Relaxed crystal structures

Pb17BiTi6O36 (P1), relaxed in r2SCAN+rVV10:
{"group": "P1", "cell": {"a": 9.223, "b": 9.731, "c": 27.151, "alpha": 109.86, "beta": 113.55, "gamma": 58.74}, "sites": [["Bi", "1a", 0.3606, 0.3564, 0.1408], ["Bi", "1a", 0.3402, 0.3813, 0.6359], ["Pb", "1a", 0.029, 0.0285, 0.9732], ["Pb", "1a", 0.0171, 0.0246, 0.473], ["Pb", "1a", 0.6815, 0.6985, 0.3071], ["Pb", "1a", 0.7011, 0.6916, 0.8058], ["Pb", "1a", 0.1409, 0.1358, 0.1103], ["Pb", "1a", 0.1361, 0.1396, 0.6106], ["Pb", "1a", 0.4682, 0.4733, 0.2776], ["Pb", "1a", 0.4738, 0.4729, 0.7788], ["Pb", "1a", 0.8035, 0.8004, 0.4455], ["Pb", "1a", 0.8091, 0.8081, 0.943], ["Pb", "1a", 0.6267, 0.2697, 0.0272], ["Pb", "1a", 0.6505, 0.2511, 0.5454], ["Pb", "1a", 0.9598, 0.5944, 0.1984], ["Pb", "1a", 0.9541, 0.6072, 0.6934], ["Pb", "1a", 0.2757, 0.9361, 0.359], ["Pb", "1a", 0.3081, 0.9441, 0.8619], ["Pb", "1a", 0.5158, 0.1768, 0.3833], ["Pb", "1a", 0.5455, 0.1743, 0.8682], ["Pb", "1a", 0.8465, 0.5023, 0.5344], ["Pb", "1a", 0.8624, 0.5108, 0.0393], ["Pb", "1a", 0.2017, 0.838, 0.713], ["Pb", "1a", 0.1956, 0.8411, 0.2026], ["Pb", "1a", 0.496, 0.8981, 0.0407], ["Pb", "1a", 0.4839, 0.896, 0.5442], ["Pb", "1a", 0.8299, 0.226, 0.2121], ["Pb", "1a", 0.8283, 0.234, 0.7104], ["Pb", "1a", 0.1473, 0.5667, 0.3738], ["Pb", "1a", 0.167, 0.5612, 0.877], ["Pb", "1a", 0.5902, 0.9789, 0.1996], ["Pb", "1a", 0.5843, 1.003, 0.6974], ["Pb", "1a", 0.9136, 0.3236, 0.3668], ["Pb", "1a", 0.923, 0.3261, 0.8664], ["Pb", "1a", 0.2609, 0.6484, 0.5321], ["Pb", "1a", 0.2535, 0.6589, 0.0321], ["Ti", "1a", 0.8763, 0.9283, 0.0855], ["Ti", "1a", 0.8986, 0.9047, 0.5898], ["Ti", "1a", 0.216, 0.2532, 0.2517], ["Ti", "1a", 0.2221, 0.2497, 0.7559], ["Ti", "1a", 0.5342, 0.594, 0.419], ["Ti", "1a", 0.549, 0.5967, 0.9206], ["Ti", "1a", 0.8725, 0.9482, 0.3224], ["Ti", "1a", 0.9066, 0.9367, 0.8235], ["Ti", "1a", 0.2235, 0.2553, 0.4789], ["Ti", "1a", 0.2233, 0.2791, 0.9926], ["Ti", "1a", 0.5559, 0.6145, 0.656], ["Ti", "1a", 0.5604, 0.5997, 0.1569], ["O", "1a", 0.3549, 0.281, 0.9607], ["O", "1a", 0.3146, 0.2315, 0.4282], ["O", "1a", 0.6993, 0.5882, 0.1244], ["O", "1a", 0.6636, 0.6282, 0.6178], ["O", "1a", 0.0036, 0.943, 0.2878], ["O", "1a", 0.0423, 0.9343, 0.7913], ["O", "1a", 0.2478, 0.1645, 0.3033], ["O", "1a", 0.275, 0.146, 0.8087], ["O", "1a", 0.5777, 0.4981, 0.4716], ["O", "1a", 0.5965, 0.5062, 0.9759], ["O", "1a", 0.94, 0.8175, 0.6446], ["O", "1a", 0.9219, 0.8353, 0.1391], ["O", "1a", 0.2595, 0.0644, 0.9828], ["O", "1a", 0.2508, 0.0499, 0.4796], ["O", "1a", 0.586, 0.3853, 0.1479], ["O", "1a", 0.6209, 0.3972, 0.6503], ["O", "1a", 0.9108, 0.7321, 0.3146], ["O", "1a", 0.9361, 0.726, 0.8166], ["O", "1a", 0.2972, 0.0865, 0.1937], ["O", "1a", 0.297, 0.098, 0.6962], ["O", "1a", 0.6188, 0.4343, 0.3616], ["O", "1a", 0.6358, 0.4318, 0.8645], ["O", "1a", 0.9706, 0.7475, 0.5301], ["O", "1a", 0.963, 0.7659, 0.0289], ["O", "1a", 0.3941, 0.1138, 0.1095], ["O", "1a", 0.3812, 0.1168, 0.6098], ["O", "1a", 0.7177, 0.4433, 0.2761], ["O", "1a", 0.7305, 0.4402, 0.7797], ["O", "1a", 0.0545, 0.7715, 0.4442], ["O", "1a", 0.0657, 0.7759, 0.9457], ["O", "1a", 0.5315, 0.2541, 0.2124], ["O", "1a", 0.5309, 0.2695, 0.7113], ["O", "1a", 0.8668, 0.5883, 0.3797], ["O", "1a", 0.8798, 0.5894, 0.8809], ["O", "1a", 0.2013, 0.9205, 0.548], ["O", "1a", 0.213, 0.9225, 0.0475], ["O", "1a", 0.6431, 0.0478, 0.055], ["O", "1a", 0.6659, 0.0208, 0.5614], ["O", "1a", 0.9804, 0.3667, 0.2202], ["O", "1a", 0.9916, 0.3762, 0.7299], ["O", "1a", 0.3024, 0.7111, 0.3877], ["O", "1a", 0.3177, 0.7081, 0.8906], ["O", "1a", 0.6406, 0.0561, 0.2907], ["O", "1a", 0.6731, 0.0551, 0.7944], ["O", "1a", 0.9846, 0.3859, 0.4614], ["O", "1a", 0.9907, 0.3941, 0.9634], ["O", "1a", 0.3164, 0.7007, 0.6282], ["O", "1a", 0.3287, 0.7215, 0.1279], ["O", "1a", 0.6267, 0.9071, 0.8678], ["O", "1a", 0.6037, 0.9047, 0.37], ["O", "1a", 0.9565, 0.2416, 0.0363], ["O", "1a", 0.9404, 0.2362, 0.5344], ["O", "1a", 0.2884, 0.5698, 0.1979], ["O", "1a", 0.2563, 0.5844, 0.7123], ["O", "1a", 0.4182, 0.7251, 0.2975], ["O", "1a", 0.4437, 0.7238, 0.8043], ["O", "1a", 0.7552, 0.0519, 0.47], ["O", "1a", 0.7706, 0.0589, 0.9695], ["O", "1a", 0.0827, 0.3926, 0.6334], ["O", "1a", 0.1123, 0.3841, 0.1393], ["O", "1a", 0.6239, 0.7588, 0.9518], ["O", "1a", 0.6236, 0.7436, 0.453], ["O", "1a", 0.9579, 0.0838, 0.1184], ["O", "1a", 0.9514, 0.0832, 0.6168], ["O", "1a", 0.2723, 0.4287, 0.2798], ["O", "1a", 0.3235, 0.3901, 0.7929], ["O", "1a", 0.6031, 0.723, 0.2244], ["O", "1a", 0.6009, 0.7331, 0.7253], ["O", "1a", 0.9176, 0.0644, 0.3915], ["O", "1a", 0.9362, 0.0623, 0.8919], ["O", "1a", 0.3287, 0.3471, 0.5418], ["O", "1a", 0.2587, 0.4045, 0.0624]]}
